Relaxed crystal structures

Lu5Au2Te2 (Cmce), relaxed in r2SCAN+rVV10:
{"group": "Cmce", "cell": {"a": 15.055, "b": 7.745, "c": 7.733}, "sites": [["Lu", "4a", 0, 0, 0], ["Lu", "16g", 0.1215, 0.1616, 0.3398], ["Au", "8f", 0, 0.1373, 0.6352], ["Te", "8d", 0.2081, 0, 0]]}

RbAu4Te2 (P-3m1), relaxed in r2SCAN+rVV10:
{"group": "P-3m1", "cell": {"a": 5.781, "c": 6.835}, "sites": [["Au", "1a", 0, 0, 0], ["Au", "3e", 0.5, 0, 0], ["Te", "2d", "1/3", "2/3", 0.3114], ["Rb", "1b", 0, 0, 0.5]]}

K3Au4Te8 (P4/m), relaxed in r2SCAN+rVV10:
{"group": "P4/m", "cell": {"a": 7.889, "c": 8.01}, "sites": [["K", "1a", 0, 0, 0], ["K", "1b", 0, 0, 0.5], ["K", "1c", 0.5, 0.5, 0], ["Au", "2e", 0, 0.5, 0], ["Au", "2f", 0, 0.5, 0.5], ["Te", "8l", 0.1644, 0.6517, 0.2511]]}

Au3Tl2Te2 (R-3m), relaxed in r2SCAN+rVV10:
{"group": "R-3m", "cell": {"a": 6.429, "c": 15.922}, "sites": [["Tl", "3a", 0, 0, 0], ["Tl", "3b", 0, 0, 0.5], ["Au", "9d", 0.5, 0, 0.5], ["Te", "6c", 0, 0, 0.2844]]}

Tl4Au3Te4 (P2/m), relaxed in r2SCAN+rVV10:
{"group": "P2/m", "cell": {"a": 12.871, "b": 4.185, "c": 6.227, "beta": 89.33}, "sites": [["Au", "1d", 0.5, 0, 0], ["Au", "2m", 0.2296, 0, -0.0229], ["Te", "2m", 0.1053, 0, 0.3081], ["Te", "2m", 0.3734, 0, 0.6771], ["Tl", "2n", 0.099, 0.5, 0.7425], ["Tl", "2n", 0.3562, 0.5, 0.2458]]}

Tl6Au5Te6 (P-1), relaxed in r2SCAN+rVV10:
{"group": "P-1", "cell": {"a": 10.771, "b": 7.834, "c": 6.142, "alpha": 90.18, "beta": 89.25, "gamma": 86.75}, "sites": [["Au", "1d", 0.5, 0, 0], ["Au", "2i", 0.1531, 0.3204, 0.9938], ["Au", "2i", 0.3369, 0.6686, 0.0015], ["Te", "2i", 0.0696, 0.1348, 0.3063], ["Te", "2i", 0.2455, 0.5008, 0.6789], ["Te", "2i", 0.4215, 0.8321, 0.3357], ["Tl", "2i", 0.9167, 0.3038, 0.7397], ["Tl", "2i", 0.4026, 0.3287, 0.2462], ["Tl", "2i", 0.225, -0.0095, 0.7485]]}

Au3Tl2Te2 (Pmmn), relaxed in r2SCAN+rVV10:
{"group": "Pmmn", "origin": 2, "cell": {"a": 9.186, "b": 6.473, "c": 6.486}, "sites": [["Au", "4c", 0, 0, 0], ["Au", "2a", 0.25, 0.25, 0.3477], ["Te", "4f", 0.9663, 0.25, 0.3161], ["Tl", "2a", 0.25, 0.25, 0.7994], ["Tl", "2b", 0.25, 0.75, 0.2288]]}

Tl3Au4Te3 (P21/m), relaxed in r2SCAN+rVV10:
{"group": "P2_1/m", "cell": {"a": 13.684, "b": 6.6, "c": 6.286, "beta": 89.94}, "sites": [["Au", "2a", 0, 0, 0], ["Au", "4f", 0.3433, -0.0036, -0.0184], ["Au", "2e", 0.1638, 0.25, 0.3362], ["Te", "2e", 0.9732, 0.25, 0.3203], ["Te", "2e", 0.354, 0.25, 0.3047], ["Te", "2e", 0.3314, 0.75, 0.6575], ["Tl", "2e", 0.1711, 0.25, 0.8028], ["Tl", "2e", 0.1747, 0.75, 0.2194], ["Tl", "2e", 0.5042, 0.25, 0.7621]]}

Au3Tl2Te2 (C2/m), relaxed in r2SCAN+rVV10:
{"group": "C2/m", "cell": {"a": 13.159, "b": 9.142, "c": 9.212, "beta": 135.17}, "sites": [["Au", "4e", 0.25, 0.25, 0], ["Au", "4h", 0, 0.2081, 0.5], ["Au", "4i", 0.4546, 0, 0.7349], ["Te", "8j", 0.97, 0.2146, 0.7524], ["Tl", "4i", 0.2853, 0, 0.2703], ["Tl", "4i", 0.2552, 0, 0.7784]]}

Tl3Au4Te3 (P21/m), relaxed in PBEsol:
{"group": "P2_1/m", "cell": {"a": 13.624, "b": 6.433, "c": 6.28, "beta": 90.29}, "sites": [["Au", "2a", 0, 0, 0], ["Au", "4f", 0.3431, -0.0123, -0.0208], ["Au", "2e", 0.1607, 0.25, 0.3302], ["Te", "2e", 0.9695, 0.25, 0.3238], ["Te", "2e", 0.3515, 0.25, 0.2999], ["Te", "2e", 0.3328, 0.75, 0.6412], ["Tl", "2e", 0.1723, 0.25, 0.7976], ["Tl", "2e", 0.1741, 0.75, 0.2207], ["Tl", "2e", 0.5008, 0.25, 0.7593]]}

Tl4Au5Te4 (C2/m), relaxed in PBEsol:
{"group": "C2/m", "cell": {"a": 9.084, "b": 12.961, "c": 7.642, "beta": 125.61}, "sites": [["Tl", "4g", 0, 0.2353, 0], ["Tl", "4i", 0.2721, 0, 0.4903], ["Au", "2a", 0, 0, 0], ["Au", "8j", 0.1028, 0.347, 0.7507], ["Te", "4h", 0, 0.1864, 0.5], ["Te", "4i", 0.2745, 0, 0.9728]]}

Tl4Au5Te4 (P-1), relaxed in PBEsol:
{"group": "P-1", "cell": {"a": 9.02, "b": 6.312, "c": 6.352, "alpha": 90.22, "beta": 88.71, "gamma": 91.16}, "sites": [["Au", "1c", 0, 0.5, 0], ["Au", "1d", 0.5, 0, 0], ["Au", "1e", 0.5, 0.5, 0], ["Au", "2i", 0.236, 0.2208, 0.3303], ["Te", "2i", 0.95, 0.214, 0.291], ["Te", "2i", 0.5257, 0.2529, 0.3269], ["Tl", "2i", 0.2358, 0.2366, 0.7995], ["Tl", "2i", 0.2326, 0.7373, 0.245]]}

Tl4Au5Te4 (C2/m), relaxed in r2SCAN+rVV10:
{"group": "C2/m", "cell": {"a": 9.141, "b": 13.037, "c": 7.819, "beta": 125.86}, "sites": [["Tl", "4g", 0, 0.2363, 0], ["Tl", "4i", 0.2689, 0, 0.4924], ["Au", "2a", 0, 0, 0], ["Au", "8j", 0.1049, 0.3483, 0.7588], ["Te", "4h", 0, 0.1942, 0.5], ["Te", "4i", 0.2706, 0, 0.969]]}

Tl3Au4Te3 (P-1), relaxed in PBEsol:
{"group": "P-1", "cell": {"a": 7.877, "b": 7.834, "c": 10.023, "alpha": 103.77, "beta": 105.33, "gamma": 70.4}, "sites": [["Au", "1a", 0, 0, 0], ["Au", "1f", 0.5, 0, 0.5], ["Au", "2i", 0.2899, 0.3971, 0.3354], ["Au", "2i", 0.6336, 0.1541, 0.1411], ["Au", "2i", 0.0609, 0.0579, 0.3664], ["Te", "2i", 0.0947, 0.1531, 0.8359], ["Te", "2i", 0.2201, 0.2922, 0.5397], ["Te", "2i", 0.3875, 0.4741, 0.1342], ["Tl", "2i", 0.0969, 0.609, 0.8335], ["Tl", "2i", 0.2925, 0.7457, 0.5278], ["Tl", "2i", 0.3938, 0.9362, 0.1778]]}

Tl3Au4Te3 (P-1), relaxed in r2SCAN+rVV10:
{"group": "P-1", "cell": {"a": 7.973, "b": 7.859, "c": 10.161, "alpha": 104.18, "beta": 105.36, "gamma": 70.64}, "sites": [["Au", "1a", 0, 0, 0], ["Au", "1f", 0.5, 0, 0.5], ["Au", "2i", 0.2902, 0.3956, 0.3364], ["Au", "2i", 0.6312, 0.1542, 0.1425], ["Au", "2i", 0.0597, 0.0627, 0.3656], ["Te", "2i", 0.0955, 0.1471, 0.8364], ["Te", "2i", 0.2243, 0.2913, 0.5393], ["Te", "2i", 0.3868, 0.4713, 0.1377], ["Tl", "2i", 0.0993, 0.6055, 0.8354], ["Tl", "2i", 0.2882, 0.7488, 0.5249], ["Tl", "2i", 0.3933, 0.936, 0.1766]]}
